Relaxed structures: amorphous La50Zr31Hf19 oxide

A learned potential made each cell by melting and quenching, and DFT then relaxed it at 0 K.

A cell of the glass, with its volume free (Hf7La18O63Zr11), relaxed in r2SCAN+rVV10:
99
Lattice="11.3887 0 0 0 11.3887 0 0 0 11.3887" pbc="T T T"
Zr 5.115 2.711 0.077
O 7.316 10.67 0.128
O 3.451 10.886 0.662
Zr 9.962 4.343 0.799
O 10.963 2.281 0.971
La 5.426 9.717 1.044
La 8.641 7.922 1.175
La 8.712 0.705 1.517
O 6.295 7.606 1.515
La 1.925 8.334 1.47
O 6.324 1.981 1.641
O 3.724 2.273 1.606
La 2.129 4.179 1.645
O 5.607 4.647 1.642
La 1.555 0.718 1.832
O 8.762 3.098 2.003
O 8.645 5.614 2.003
O 11.218 4.726 2.311
O 2.697 6.271 2.256
O 10.862 7.899 2.553
O 10.802 0.313 2.725
Zr 7.194 4.223 2.742
O 4.118 8.787 2.845
O 8.385 9.979 2.769
Hf 4.911 1.903 3.193
La 4.836 6.634 3.197
O 1.842 10.036 3.174
O 1.408 2.577 3.271
O 5.568 11.107 3.379
La 10.567 2.593 3.62
O 3.331 0.839 3.952
La 10.165 6.101 3.981
La 10.947 9.809 3.988
O 8.463 1.141 4.079
Hf 3.7 10.29 4.052
O 3.987 3.46 4.217
O 6.703 5.561 4.16
O 6.457 2.909 4.277
Zr 7.472 10.697 4.446
O 9.056 3.844 5.219
O 0.228 4.889 5.402
La 2.255 2.313 5.477
O 10.276 7.886 5.538
O 7.252 8.951 5.469
O 4.279 6.613 5.639
Hf 7.783 2.212 5.702
O 9.319 10.554 5.656
O 11.312 2.207 5.831
La 5.279 4.489 5.881
O 1.057 10.758 5.869
O 6.657 0.523 5.96
O 4.079 9.932 5.969
La 1.961 6.113 6.574
Hf 8.961 8.794 6.656
Zr 10.491 3.83 6.905
O 3.106 4.069 6.933
La 5.585 8.222 7.029
Hf 2.426 10.308 7.2
La 10.749 0.439 7.303
O 6.49 2.944 7.292
O 9.043 2.172 7.357
O 3.067 0.888 7.458
O 7.823 7.364 7.547
O 2.311 8.271 7.527
La 5.45 0.561 7.977
O 0.177 5.205 7.993
O 8.825 4.697 8.197
O 9.642 9.881 8.269
O 0.187 2.581 8.435
O 6.764 9.995 8.424
O 1.073 10.667 8.738
O 4.845 7.028 8.864
O 10.512 7.548 8.86
Hf 7.816 3.054 8.991
O 3.715 9.972 9.025
O 2.368 5.94 9.125
Zr 8.777 6.519 9.111
La 2.551 3.396 9.152
O 7.358 1.121 9.382
Zr 3.133 7.853 9.439
Zr 8.173 10.65 9.699
Zr 0.385 6.038 9.8
Zr 11.175 9.436 9.892
O 10.076 0.388 9.981
O 4.306 1.472 10.049
O 6.442 3.831 10.248
Zr 2.67 11.294 10.277
Hf 11.043 2.088 10.353
O 9.293 3.166 10.454
O 7.502 7.083 10.47
O 1.152 7.856 10.489
O 1.649 1.614 10.662
O 0.611 4.282 10.867
O 9.954 6.009 10.922
O 9.512 9.34 10.93
O 3.752 4.16 11.022
La 5.515 6.113 11.048
O 3.864 7.991 11.328
O 1.027 10.316 11.34

A cell of the glass, with its volume free (Hf7La18O63Zr11), relaxed in r2SCAN+rVV10:
99
Lattice="11.4644 0 0 0 11.4644 0 0 0 11.4644" pbc="T T T"
O 7.264 6.031 0.104
La 6.915 11.44 0.121
La 0.795 4.278 0.173
O 4.828 7.117 0.215
O 2.082 0.474 0.563
Zr 3.841 1.991 0.615
O 4.627 3.81 0.597
Zr 0.79 10.028 0.818
O 8.399 3.095 1.016
O 2.043 8.494 1.024
Zr 8.726 5.165 1.129
O 7.234 9.295 1.053
O 2.292 5.831 1.267
O 5.601 1.344 1.542
O 10.814 8.757 1.452
Hf 9.928 1.575 1.568
O 11.054 11.436 1.957
O 8.214 0.487 2.193
O 10.574 5.07 2.152
La 4.488 5.59 2.248
O 2.857 2.418 2.367
O 8.398 6.71 2.446
La 0.613 7.019 2.484
Zr 1.384 0.946 2.647
La 9.041 9.697 2.622
Zr 7.051 2.202 2.68
O 0.064 2.545 2.699
O 1.682 10.323 2.827
O 6.397 4.112 3.096
O 9.042 2.599 3.512
O 5.578 7.207 3.666
Zr 10.33 4.157 4.014
Hf 7.5 6.671 4.183
O 2.784 7.457 4.181
O 0.658 5.214 4.328
O 6.678 1.321 4.453
Hf 2.137 9.364 4.489
O 1.651 1.033 4.592
O 3.837 5.07 4.648
O 0.346 7.995 4.601
O 8.018 8.521 4.566
La 2.138 3.329 4.652
O 9.507 10.804 4.732
O 8.936 5.307 4.893
O 3.907 10.113 5.009
La 5.597 3.49 5.292
Zr 4.515 6.971 5.45
La 6.176 10.295 5.41
La 8.972 1.315 5.542
O 10.89 2.967 5.667
O 6.246 5.786 5.764
Hf 1.342 6.446 5.839
O 3.831 2.286 5.867
La 10.043 8.869 6.065
O 1.315 9.963 6.207
La 2.762 0.404 6.597
O 5.727 8.351 6.557
O 7.392 2.778 6.698
O 2.933 7.226 6.788
O 1.604 4.532 6.86
O 0.079 7 7.183
O 7.894 10.195 7.232
La 7.775 5.073 7.434
O 8.577 7.32 7.354
Hf 11.397 3.276 7.628
O 4.913 11.156 7.631
O 1.7 2.159 8.071
O 9.775 4.31 8.15
Zr 7.11 8.469 8.108
La 5.966 1.871 8.342
O 4.546 3.811 8.257
La 1.465 8.864 8.347
O 10.662 9.214 8.26
O 10.735 1.536 8.627
Hf 2.608 3.993 8.681
O 2.394 11.205 8.934
O 6.381 6.867 9.121
O 0.603 4.25 9.332
La 10.292 6.79 9.27
O 7.632 0.917 9.426
O 7.141 3.748 9.353
Zr 4.297 10.531 9.432
La 9.465 10.722 9.39
O 3.343 8.772 9.81
O 6.063 9.555 9.914
Zr 1.113 1.124 9.983
La 9.107 2.77 10.038
O 3.016 5.486 9.964
O 8.444 8.445 9.956
La 5.423 5.044 10.212
O 0.884 7.354 10.18
O 0.246 10.729 10.435
O 4.766 0.72 10.496
O 2.527 2.687 10.493
O 9.946 5.139 11.027
Zr 2.788 7.255 11.073
Hf 6.747 7.949 11.137
O 9.234 0.575 11.366
O 11.25 2.188 11.398

A cell of the glass, with its volume free (Hf7La18O63Zr11), relaxed in r2SCAN+rVV10:
99
Lattice="11.3051 0 0 0 11.3051 0 0 0 11.3051" pbc="T T T"
La 11.125 1.296 0.019
O 8.639 5.644 0.745
Zr 8.42 9.646 0.697
O 6.342 10.182 0.686
Zr 4.534 11.196 0.685
La 1.253 9.322 0.793
O 6.453 4.104 0.906
Hf 1.506 4.865 0.945
O 3.282 1.539 1.148
O 1.95 6.859 1.06
O 10.202 8.559 1.061
La 7.412 1.566 1.236
Zr 9.95 4.153 1.343
O 0.439 3.124 1.571
O 0.516 0.012 1.737
Zr 6.707 6.161 1.658
O 3.362 9.902 1.83
O 4.752 6.354 1.933
O 7.543 8.021 1.906
La 4.42 3.428 2.136
O 11.03 5.623 2.307
O 8.337 10.946 2.331
O 5.458 0.563 2.59
O 2.461 4.588 2.716
O 9.214 2.907 2.775
La 6.163 9.626 3.105
La 2.318 0.459 3.213
La 2.866 6.848 3.384
La 9.595 7.417 3.393
O 6.565 2.82 3.467
O 7.335 5.689 3.536
O 10.498 9.612 3.866
La 9.8 0.573 3.955
O 3.821 2.296 4.097
La 0.533 3.916 4.178
O 0.638 1.547 4.396
Zr 8.133 3.87 4.446
O 4.586 8.202 4.396
Hf 5.674 1.346 4.518
O 7.637 8.504 4.696
O 9.781 5.027 4.772
O 1.864 9.592 4.787
O 7.038 11.182 4.905
O 1.729 5.69 5.027
O 4.141 11.205 5.123
O 8.765 2.205 5.442
La 6.22 6.872 5.62
O 10.706 7.562 5.608
Hf 0.008 9.374 5.647
O 4.502 5.172 5.752
Hf 3.62 9.34 5.788
O 7.448 4.724 6.24
La 3.16 2.001 6.329
O 5.811 2.375 6.306
Zr 7.62 9.814 6.293
O 9.591 10.444 6.364
O 2.774 7.528 6.521
O 1.393 3.701 6.719
O 5.551 9.317 6.725
Zr 2.74 5.389 6.754
La 9.674 5.913 7.061
O 1.296 0.945 7.233
Zr 5.692 4.226 7.315
O 7.95 7.961 7.364
La 8.191 2.013 7.635
O 0.664 9.701 7.652
O 9.978 3.698 7.783
O 3.226 9.716 7.81
O 3.815 3.771 7.913
O 5.813 6.196 7.975
Zr 0.289 2.54 8.064
O 7.138 10.954 8.071
O 4.021 0.842 8.157
Zr 1.705 7.939 8.296
Hf 5.14 10.364 8.505
O 10.157 1.179 8.627
O 11.083 7.305 8.564
O 2.5 6.092 8.691
Zr 2.007 11.112 8.779
La 9.844 10.174 8.866
O 6.613 3.465 9.012
Hf 7.009 7.442 9.13
O 8.472 5.866 9.288
O 5.437 8.672 9.523
O 1.507 1.956 9.643
La 3.887 2.494 10.008
O 2.254 8.422 10.108
O 8.44 8.58 10.159
O 0.572 10.645 10.185
O 3.64 10.9 10.206
Hf 7.534 4.489 10.507
La 3.879 6.758 10.676
La 10.244 6.864 10.68
O 6.312 6.285 10.771
O 11.215 4.792 10.967
O 9.108 11.251 10.992
O 5.638 1.494 11.127
O 8.876 3.06 11.154
O 3.221 4.453 11.28

A cell of the glass, with its volume free (Hf7La18O63Zr11), relaxed in r2SCAN+rVV10:
99
Lattice="11.3259 0 0 0 11.3259 0 0 0 11.3259" pbc="T T T"
O 9.185 3.827 0.1
La 6.818 3.431 0.286
O 8.552 9.894 0.32
O 4.977 10.792 0.255
O 7.421 1.104 0.383
O 5.79 5.508 0.369
O 1.22 5.033 0.466
La 9.698 1.232 0.802
O 11.131 10.649 0.82
Hf 1.388 3.079 0.897
O 6.003 8.416 0.946
Zr 3.945 8.977 0.985
O 2.469 1.095 1.132
La 3.569 5.369 1.068
O 8.357 6.636 1.188
Zr 9.283 8.321 1.396
O 5.13 2.024 1.747
O 10.97 2.88 1.931
La 6.753 10.71 2.095
La 9.687 4.871 2.229
O 2.357 9.762 2.347
O 7.393 4.204 2.465
O 3.804 7.429 2.45
La 6.347 6.546 2.683
O 2.176 3.265 2.774
O 10.74 8.083 2.82
O 4.784 9.868 2.873
O 4.549 4.857 3.128
O 8.014 8.815 3.058
La 3.556 0.728 3.205
La 0.239 10.298 3.238
O 9.831 0.62 3.297
O 0.419 5.37 3.727
La 5.871 3.149 3.981
Zr 3.376 8.696 4.042
O 6.416 0.751 4.179
La 0.163 2.599 4.219
O 9.07 6.42 4.259
O 1.427 0.635 4.465
O 9.373 3.604 4.462
La 2.647 4.913 4.545
Hf 11.083 7.048 4.529
O 1.279 8.582 4.771
O 6.435 5.431 4.984
O 6.018 8.397 5.144
Zr 8.1 8.394 5.097
O 3.566 10.438 5.113
O 3.79 2.038 5.22
O 3.586 7.022 5.255
La 8.6 1.116 5.358
Zr 8.35 4.925 5.582
O 8.087 10.2 5.763
O 1.273 3.721 6.035
O 10.125 8.192 6.03
La 5.72 10.673 6.074
Hf 2.534 0.704 6.248
O 7.331 3.16 6.154
O 0.82 6.495 6.316
La 5.339 6.644 6.629
O 10.452 1.123 6.658
O 7.732 7.039 6.7
Hf 0.98 8.523 6.936
O 9.626 5.244 7.09
O 1.793 10.317 7.122
O 4.062 0.268 7.525
Zr 0.412 4.823 7.466
O 6.929 0.832 7.593
O 4.982 4.158 7.611
O 1.611 1.682 7.767
Hf 6.411 2.754 7.927
Zr 9.288 7.299 8.076
O 2.442 8.114 8.247
Zr 11.049 1.286 8.513
O 10.998 8.516 8.487
O 10.722 3.315 8.642
La 3.157 3.099 8.748
O 1.948 5.065 8.699
O 5.162 9.286 8.69
Zr 3.287 10.039 8.75
O 10.745 6.025 9.123
O 8.43 8.937 9.074
O 7.713 3.456 9.158
O 8.106 6.176 9.362
O 0.473 10.817 9.404
O 9.397 0.388 9.634
Zr 9.366 4.536 9.583
La 7.054 11.086 9.713
O 5.428 2.073 9.757
O 3.036 0.56 9.899
Zr 10.124 9.728 10.031
La 1.336 7.047 10.163
La 6.269 7.329 10.369
O 0.485 1.793 10.811
O 2.508 9.504 10.764
O 3.263 3.247 11.116
O 3.744 7.278 11.053
Hf 1.457 11.236 11.133
O 10.655 8.122 11.185
Hf 4.287 1.368 11.324

A cell of the glass, with its volume free (Hf6La18O63Zr12), relaxed in r2SCAN+rVV10:
99
Lattice="11.2813 0 0 0 11.2813 0 0 0 11.2813" pbc="T T T"
Hf 0.043 6.686 0.073
O 2.155 0.503 0.334
Hf 1.346 2.621 0.259
Zr 3.437 9.977 0.535
Zr 0.351 10.501 0.516
O 4.356 8.138 0.828
O 9.864 5.79 1.044
O 6.801 9.215 1.11
O 7.312 0.705 1.237
La 9.309 1.868 1.194
La 5.768 4.176 1.243
O 10.938 8.443 1.16
O 2.962 2.901 1.42
O 1.602 6.657 1.421
O 3.995 5.622 1.609
O 6.598 6.556 1.649
O 0.26 3.166 1.938
O 10.341 11.072 1.921
La 8.674 7.86 1.962
O 1.77 9.991 2.031
O 4.557 10.874 1.955
O 7.862 3.673 2.176
Zr 6.532 10.649 2.542
La 2.234 4.674 2.83
La 2.754 0.961 2.947
Zr 1.142 8.21 2.902
La 9.934 4.62 3.187
La 4.961 7.322 3.259
O 8.216 9.739 3.513
O 5.571 3.909 3.636
O 6.208 1.085 3.668
O 9.115 1.977 3.7
O 9.799 6.926 3.775
O 2.889 8.272 3.783
Zr 7.282 2.808 4.023
O 2.917 2.998 4.344
La 10.04 11.236 4.345
O 0.994 6.56 4.424
O 0.205 9.191 4.419
O 5.73 9.787 4.448
O 0.94 0.724 4.518
O 3.651 5.578 4.594
O 7.005 7.202 4.587
O 3.578 0.285 5.064
O 8.204 4.401 5.079
O 11.085 4.094 5.217
Hf 4.499 3.803 5.416
Zr 7.496 9.145 5.403
Hf 5.506 0.334 5.492
Zr 10.607 7.545 5.528
O 6.083 2.397 5.84
Zr 2.497 6.678 5.875
La 2.032 10.085 5.89
La 1.395 2.48 6.024
O 7.49 11.103 6.01
O 9.442 9.119 6.143
Zr 7.294 6.033 6.219
O 3.743 8.104 6.312
O 5.476 5.23 6.566
O 9.388 6.302 6.641
Zr 9.715 4.128 6.675
O 9.597 2.107 6.913
O 0.9 7.896 6.932
O 3.662 2.854 7.054
O 7.058 7.929 7.123
O 2.361 5.246 7.273
O 1.254 0.647 7.403
O 5.206 11.211 7.467
La 7.41 1.748 7.805
O 7.839 4.419 7.827
La 4.839 8.871 8.191
O 2.559 9.714 8.241
O 10.938 4.235 8.276
La 3.397 0.982 8.721
La 5.145 4.449 8.812
La 8.808 8.797 8.807
La 10.669 1.117 8.866
Hf 1.103 8.577 9.021
O 8.481 11.203 8.999
Zr 1.525 4.656 9.059
O 5.603 2.145 9.403
O 1.696 2.626 9.479
O 10.654 7.397 9.558
O 6.646 9.065 9.697
O 11.12 10.067 9.681
O 1.728 6.671 9.758
O 4.733 7.028 9.773
La 8.855 4.882 10.025
O 8.794 2.632 10.184
O 4.377 10.601 10.191
O 3.361 4.714 10.257
La 6.595 11.279 10.488
O 6.55 5.232 10.556
O 8.292 7.345 10.7
O 0.574 4.603 10.93
O 1.916 8.877 10.892
O 11.126 1.228 11.126
Hf 6.347 7.477 11.075
Zr 3.258 6.593 11.197

A cell of the glass, with its volume free (Hf7La18O63Zr11), relaxed in r2SCAN+rVV10:
99
Lattice="11.2059 0 0 0 11.2059 0 0 0 11.2059" pbc="T T T"
Hf 4.079 6.103 0.042
Zr 1.938 3.695 0.065
O 2.548 7.611 0.065
Zr 9.791 9.335 0.058
O 11.153 3.569 0.267
La 8.952 1.619 0.404
La 7.063 7.34 0.413
Zr 4.121 9.155 0.369
Hf 9.819 5.146 0.451
La 5.226 1.452 0.756
O 9.492 7.394 0.797
O 5.972 9.964 0.77
La 1.676 0.258 1.083
O 2.81 5.141 1.315
O 0.215 9.561 1.259
O 8.087 5.493 1.614
O 4.993 7.29 1.56
O 8.669 10.247 1.585
O 10.825 1.164 1.759
O 1.825 2.749 1.999
O 7.278 1.322 2.064
O 5.368 3.436 2.119
O 9.223 3.378 2.113
O 10.977 5.698 2.079
O 3.07 9.39 2.105
La 1.546 7.417 2.276
Zr 6.892 10.531 2.665
O 4.901 0.292 2.786
Hf 11.081 2.925 2.764
Zr 7.235 3.787 2.789
O 7.472 7.969 2.828
Zr 9.288 6.924 2.941
La 3.385 4.016 3.332
La 10.369 10.634 3.352
O 1.847 0.15 3.606
O 3.703 6.384 3.558
Hf 5.621 7.257 3.606
O 10.697 8.227 3.69
O 6.542 5.484 3.799
Hf 3.616 10.403 3.882
O 5.612 9.328 4.132
O 10.495 1.712 4.293
O 0.922 3.784 4.391
O 9.432 5.585 4.404
O 8.121 10.598 4.375
O 7.298 3.059 4.666
O 1.327 6.614 4.762
O 2.756 8.814 5.097
O 3.815 0.285 5.58
Zr 11.165 5.199 5.577
Zr 3.25 6.546 5.568
O 5.187 7.072 5.646
La 1.364 1.343 5.695
O 3.488 4.541 5.726
Zr 0.656 8.485 5.672
O 11.201 10.369 5.667
La 8.768 1.608 5.931
La 7.641 5.078 5.96
Zr 7.283 9.509 6.001
O 7.743 7.543 6.244
O 9.723 4.156 6.568
O 10.72 7.087 6.606
O 6.847 0.292 6.676
La 5.252 1.994 6.693
O 10.658 1.621 7.326
O 2.998 2.416 7.298
O 1.062 4.931 7.337
La 3.632 9.85 7.268
O 8.739 9.829 7.403
O 1.487 8.715 7.516
O 7.435 2.93 7.622
O 3.324 6.534 7.646
O 5.908 9.176 7.595
O 1.942 0.111 7.693
Hf 2.981 4.337 7.903
La 5.616 6.888 8.099
O 5.041 4.142 8.18
La 9.118 7.496 8.256
La 10.993 10.696 8.338
O 7.575 5.635 8.433
O 4.617 0.608 8.517
La 10.6 3.579 8.663
La 7.032 10.758 9.064
Hf 2.699 1.27 9.157
O 1.694 3.157 9.23
La 1.313 7.086 9.169
Zr 6.873 3.829 9.348
O 10.817 8.672 9.623
O 2.866 5.191 9.899
O 10.596 5.807 9.857
O 7.97 8.66 9.995
O 0.957 0.703 10.111
O 4.862 7.803 10.141
O 9.276 11.06 10.107
O 6.782 1.911 10.296
O 8.702 3.846 10.397
O 5.811 5.273 10.64
O 3.406 10.723 10.641
O 3.259 2.202 11.012
